Relaxed surfaces of Ca3Pt4Al7 (I4/mmm)

Miller indices refer to the conventional cell with roughly a = 4.2 Å, c = 29.3 Å. A slab's termination, or an adsorbate's site, needn't be the most stable one. Unless it was free, the lattice is the bulk crystal's, which may come from another functional.

A (001) slab (7 Al, 3 Ca and 4 Pt atoms), relaxed in r2SCAN with the first 7 atoms held:
14
Lattice="4.2363 0 0 0 4.2363 0 0 0 27.6469" pbc="T T F"
Al 2.118 0 6.429
Al 0 2.118 6.429
Pt 2.118 2.118 7.617
Ca 0 0 8.982
Al 2.118 2.118 10.112
Pt 2.118 0 11.439
Pt 0 2.118 11.439
Al 0 0 12.786
Ca 2.118 2.118 13.977
Pt 0 0 15.249
Al 2.118 0 16.586
Al 0 2.118 16.586
Al 0 0 18.265
Ca 2.118 2.118 19.076

A (001) slab (7 Al, 3 Ca and 4 Pt atoms), relaxed in r2SCAN with the first 7 atoms held:
14
Lattice="4.2363 0 0 0 4.2363 0 0 0 27.6469" pbc="T T F"
Ca 2.118 2.118 6.089
Al 0 0 6.893
Al 2.118 0 8.571
Al 0 2.118 8.571
Pt 0 0 9.938
Ca 2.118 2.118 11.116
Al 0 0 12.381
Pt 2.118 0 13.716
Pt 0 2.118 13.716
Al 2.118 2.118 15.058
Ca 0 0 16.176
Pt 2.118 2.118 17.551
Al 2.118 0 18.739
Al 0 2.118 18.739

A (001) slab with OH added as an adsorbate (28 Al, 12 Ca, 1 H, 1 O and 16 Pt atoms), relaxed in r2SCAN with the first 28 atoms held:
58
Lattice="8.4726 0 0 0 8.4726 0 0 0 27.6469" pbc="T T F"
Ca 2.118 2.118 6.089
Ca 6.354 2.118 6.089
Ca 2.118 6.354 6.089
Ca 6.354 6.354 6.089
Al 0 0 6.893
Al 4.236 0 6.893
Al 0 4.236 6.893
Al 4.236 4.236 6.893
Al 2.118 0 8.571
Al 6.354 0 8.571
Al 0 2.118 8.571
Al 4.236 2.118 8.571
Al 2.118 4.236 8.571
Al 6.354 4.236 8.571
Al 0 6.354 8.571
Al 4.236 6.354 8.571
Pt 0 0 9.938
Pt 4.236 0 9.938
Pt 0 4.236 9.938
Pt 4.236 4.236 9.938
Ca 2.118 2.118 11.116
Ca 6.354 2.118 11.116
Ca 2.118 6.354 11.116
Ca 6.354 6.354 11.116
Al 0 0 12.381
Al 4.236 0 12.381
Al 0 4.236 12.381
Al 4.236 4.236 12.381
Pt 6.356 0 13.724
Pt 4.284 2.119 13.685
Pt 8.441 2.114 13.682
Pt 6.357 4.231 13.732
Pt 2.119 4.284 13.685
Pt 0 6.356 13.724
Pt 4.231 6.357 13.732
Pt 2.114 8.441 13.682
Al 2.127 2.127 14.911
Al 6.367 2.101 15.099
Al 2.101 6.367 15.099
Al 6.362 6.362 15.073
Ca 4.178 0.014 16.121
Ca 0.014 4.178 16.121
Ca 4.262 4.262 16.096
Ca 8.463 8.463 16.276
Pt 2.178 2.178 17.366
Pt 6.503 2.044 17.621
Pt 6.367 6.367 17.593
Pt 2.044 6.503 17.621
Al 4.266 2.221 18.631
Al 2.221 4.266 18.631
Al 6.296 4.193 18.7
Al 8.457 5.952 18.74
Al 4.193 6.296 18.7
Al 5.952 8.457 18.74
Al 2.23 0.172 18.81
Al 0.172 2.23 18.81
O 0.921 0.921 19.98
H 0.355 0.355 20.521

A (001) slab with OH added as an adsorbate (28 Al, 12 Ca, 1 H, 1 O and 16 Pt atoms), relaxed in r2SCAN with the first 28 atoms held:
58
Lattice="8.4726 0 0 0 8.4726 0 0 0 27.6469" pbc="T T F"
Ca 2.118 2.118 6.089
Ca 6.354 2.118 6.089
Ca 2.118 6.354 6.089
Ca 6.354 6.354 6.089
Al 0 0 6.893
Al 4.236 0 6.893
Al 0 4.236 6.893
Al 4.236 4.236 6.893
Al 2.118 0 8.571
Al 6.354 0 8.571
Al 0 2.118 8.571
Al 4.236 2.118 8.571
Al 2.118 4.236 8.571
Al 6.354 4.236 8.571
Al 0 6.354 8.571
Al 4.236 6.354 8.571
Pt 0 0 9.938
Pt 4.236 0 9.938
Pt 0 4.236 9.938
Pt 4.236 4.236 9.938
Ca 2.118 2.118 11.116
Ca 6.354 2.118 11.116
Ca 2.118 6.354 11.116
Ca 6.354 6.354 11.116
Al 0 0 12.381
Al 4.236 0 12.381
Al 0 4.236 12.381
Al 4.236 4.236 12.381
Pt 2.125 0.002 13.705
Pt 0.004 2.122 13.708
Pt 4.234 2.115 13.702
Pt 2.12 4.237 13.709
Pt 6.353 4.241 13.706
Pt 4.237 6.356 13.698
Pt 8.471 6.351 13.717
Pt 6.348 8.47 13.702
Al 6.346 2.117 15.046
Al 2.129 2.116 15.06
Al 2.145 6.36 15.054
Al 6.326 6.36 15.058
Ca 8.468 0.003 16.006
Ca 0.001 4.258 16.07
Ca 4.239 4.174 16.158
Ca 4.237 0.015 16.367
Pt 2.21 2.093 17.576
Pt 6.273 2.099 17.557
Pt 2.158 6.432 17.555
Pt 6.307 6.434 17.563
Al 0 2.266 18.611
Al 2.034 4.255 18.622
Al 6.448 4.254 18.618
Al 1.563 0.032 18.715
Al 6.889 0.042 18.718
Al 4.232 6.008 18.721
Al 8.469 6.261 18.691
Al 4.252 2.264 18.99
O 4.379 1.885 20.666
H 3.618 1.901 21.248

A (001) slab (28 Al, 12 Ca and 16 Pt atoms), relaxed in r2SCAN with the first 28 atoms held:
56
Lattice="8.4726 0 0 0 8.4726 0 0 0 27.6469" pbc="T T F"
Ca 2.118 2.118 6.089
Ca 6.354 2.118 6.089
Ca 2.118 6.354 6.089
Ca 6.354 6.354 6.089
Al 0 0 6.893
Al 4.236 0 6.893
Al 0 4.236 6.893
Al 4.236 4.236 6.893
Al 2.118 0 8.571
Al 6.354 0 8.571
Al 0 2.118 8.571
Al 4.236 2.118 8.571
Al 2.118 4.236 8.571
Al 6.354 4.236 8.571
Al 0 6.354 8.571
Al 4.236 6.354 8.571
Pt 0 0 9.938
Pt 4.236 0 9.938
Pt 0 4.236 9.938
Pt 4.236 4.236 9.938
Ca 2.118 2.118 11.116
Ca 6.354 2.118 11.116
Ca 2.118 6.354 11.116
Ca 6.354 6.354 11.116
Al 0 0 12.381
Al 4.236 0 12.381
Al 0 4.236 12.381
Al 4.236 4.236 12.381
Pt 2.11 0.001 13.704
Pt 6.361 0 13.704
Pt 0.001 2.11 13.704
Pt 4.235 2.121 13.715
Pt 2.121 4.235 13.715
Pt 6.351 4.234 13.715
Pt 0 6.361 13.704
Pt 4.234 6.351 13.715
Al 2.102 2.102 15.07
Al 6.37 2.102 15.067
Al 2.102 6.37 15.067
Al 6.368 6.368 15.062
Ca 4.237 -0.001 16.017
Ca -0.001 4.237 16.017
Ca 4.235 4.235 16.078
Ca 0 0 16.462
Pt 2.061 2.061 17.579
Pt 6.409 2.06 17.576
Pt 2.06 6.409 17.576
Pt 6.407 6.407 17.57
Al 4.236 2.23 18.654
Al 8.471 2.696 18.737
Al 2.23 4.236 18.654
Al 6.234 4.235 18.654
Al 8.469 5.774 18.738
Al 4.235 6.234 18.654
Al 2.696 8.471 18.737
Al 5.774 8.469 18.738

A (001) slab with O2H added as an adsorbate (28 Al, 12 Ca, 1 H, 2 O and 16 Pt atoms), relaxed in r2SCAN with the first 28 atoms held:
59
Lattice="8.4726 0 0 0 8.4726 0 0 0 27.6469" pbc="T T F"
Al 2.118 0 6.429
Al 6.354 0 6.429
Al 0 2.118 6.429
Al 4.236 2.118 6.429
Al 2.118 4.236 6.429
Al 6.354 4.236 6.429
Al 0 6.354 6.429
Al 4.236 6.354 6.429
Pt 2.118 2.118 7.617
Pt 6.354 2.118 7.617
Pt 2.118 6.354 7.617
Pt 6.354 6.354 7.617
Ca 0 0 8.982
Ca 4.236 0 8.982
Ca 0 4.236 8.982
Ca 4.236 4.236 8.982
Al 2.118 2.118 10.112
Al 6.354 2.118 10.112
Al 2.118 6.354 10.112
Al 6.354 6.354 10.112
Pt 2.118 0 11.439
Pt 6.354 0 11.439
Pt 0 2.118 11.439
Pt 4.236 2.118 11.439
Pt 2.118 4.236 11.439
Pt 6.354 4.236 11.439
Pt 0 6.354 11.439
Pt 4.236 6.354 11.439
Al 4.24 0 12.773
Al 8.47 0 12.774
Al 0.001 4.237 12.78
Al 4.234 4.236 12.783
Ca 2.116 2.114 13.979
Ca 6.355 2.128 13.974
Ca 6.355 6.347 13.981
Ca 2.117 6.358 13.98
Pt 0.008 4.238 15.25
Pt 0.012 8.47 15.241
Pt 4.22 8.471 15.237
Pt 4.225 4.241 15.256
Al 6.353 0.009 16.513
Al 0.021 2.134 16.598
Al 4.214 2.135 16.592
Al 2.114 4.236 16.625
Al 6.355 4.231 16.615
Al 0.028 6.337 16.606
Al 4.203 6.341 16.611
Al 2.117 8.466 16.617
Al 4.312 0.012 18.17
Al 8.402 -0.001 18.168
Al 0.04 4.234 18.314
Al 4.19 4.23 18.309
Ca 6.355 2.12 19.089
Ca 6.348 6.35 19.083
Ca 2.107 1.893 19.329
Ca 2.103 6.575 19.417
O 1.932 8.46 20.615
H 3.852 8.168 20.729
O 3.103 7.794 21.257

A (001) slab with O2H added as an adsorbate (28 Al, 12 Ca, 1 H, 2 O and 16 Pt atoms), relaxed in r2SCAN with the first 28 atoms held:
59
Lattice="8.4726 0 0 0 8.4726 0 0 0 27.6469" pbc="T T F"
Ca 2.118 2.118 6.089
Ca 6.354 2.118 6.089
Ca 2.118 6.354 6.089
Ca 6.354 6.354 6.089
Al 0 0 6.893
Al 4.236 0 6.893
Al 0 4.236 6.893
Al 4.236 4.236 6.893
Al 2.118 0 8.571
Al 6.354 0 8.571
Al 0 2.118 8.571
Al 4.236 2.118 8.571
Al 2.118 4.236 8.571
Al 6.354 4.236 8.571
Al 0 6.354 8.571
Al 4.236 6.354 8.571
Pt 0 0 9.938
Pt 4.236 0 9.938
Pt 0 4.236 9.938
Pt 4.236 4.236 9.938
Ca 2.118 2.118 11.116
Ca 6.354 2.118 11.116
Ca 2.118 6.354 11.116
Ca 6.354 6.354 11.116
Al 0 0 12.381
Al 4.236 0 12.381
Al 0 4.236 12.381
Al 4.236 4.236 12.381
Pt 6.356 0.002 13.709
Pt 0 2.122 13.703
Pt 4.24 2.114 13.706
Pt 2.111 4.237 13.702
Pt 6.362 4.235 13.704
Pt 0.001 6.352 13.695
Pt 4.236 6.358 13.717
Pt 2.118 8.471 13.706
Al 2.111 2.121 15.052
Al 6.367 2.123 15.063
Al 2.09 6.35 15.054
Al 6.384 6.35 15.051
Ca 4.233 4.237 16
Ca 4.238 8.451 16.067
Ca 0.003 0.061 16.154
Ca 0.001 4.217 16.383
Pt 2.032 2.137 17.566
Pt 6.45 2.144 17.58
Pt 2.073 6.272 17.556
Pt 6.394 6.278 17.551
Al 4.237 1.975 18.598
Al 2.224 8.45 18.613
Al 6.261 8.453 18.616
Al 2.663 4.195 18.716
Al 5.792 4.204 18.711
Al 4.234 6.443 18.696
Al 8.471 6.709 18.713
Al 0.011 1.929 18.994
O 0.04 1.466 20.719
O 0.086 2.981 20.793
H 7.691 3.169 21.184

A (001) slab (28 Al, 12 Ca and 16 Pt atoms), relaxed in r2SCAN with the first 28 atoms held:
56
Lattice="8.4726 0 0 0 8.4726 0 0 0 27.6469" pbc="T T F"
Al 2.118 0 6.429
Al 6.354 0 6.429
Al 0 2.118 6.429
Al 4.236 2.118 6.429
Al 2.118 4.236 6.429
Al 6.354 4.236 6.429
Al 0 6.354 6.429
Al 4.236 6.354 6.429
Pt 2.118 2.118 7.617
Pt 6.354 2.118 7.617
Pt 2.118 6.354 7.617
Pt 6.354 6.354 7.617
Ca 0 0 8.982
Ca 4.236 0 8.982
Ca 0 4.236 8.982
Ca 4.236 4.236 8.982
Al 2.118 2.118 10.112
Al 6.354 2.118 10.112
Al 2.118 6.354 10.112
Al 6.354 6.354 10.112
Pt 2.118 0 11.439
Pt 6.354 0 11.439
Pt 0 2.118 11.439
Pt 4.236 2.118 11.439
Pt 2.118 4.236 11.439
Pt 6.354 4.236 11.439
Pt 0 6.354 11.439
Pt 4.236 6.354 11.439
Al 0 0 12.773
Al 4.236 0 12.773
Al 0 4.236 12.773
Al 4.236 4.236 12.773
Ca 2.118 2.118 13.977
Ca 6.354 2.118 13.975
Ca 2.118 6.354 13.974
Ca 6.354 6.354 13.978
Pt 0 0 15.24
Pt 4.236 0 15.241
Pt 0 4.236 15.241
Pt 4.236 4.236 15.241
Al 6.354 0.003 16.591
Al 4.239 2.118 16.591
Al 8.47 2.118 16.591
Al 2.118 4.24 16.591
Al 6.354 4.232 16.591
Al 0.005 6.354 16.591
Al 4.232 6.354 16.591
Al 2.118 8.468 16.591
Al 0 0 18.255
Al 4.236 0 18.255
Al 0 4.236 18.256
Al 4.236 4.236 18.256
Ca 2.118 2.117 19.081
Ca 6.354 2.118 19.084
Ca 2.118 6.354 19.083
Ca 6.354 6.354 19.081
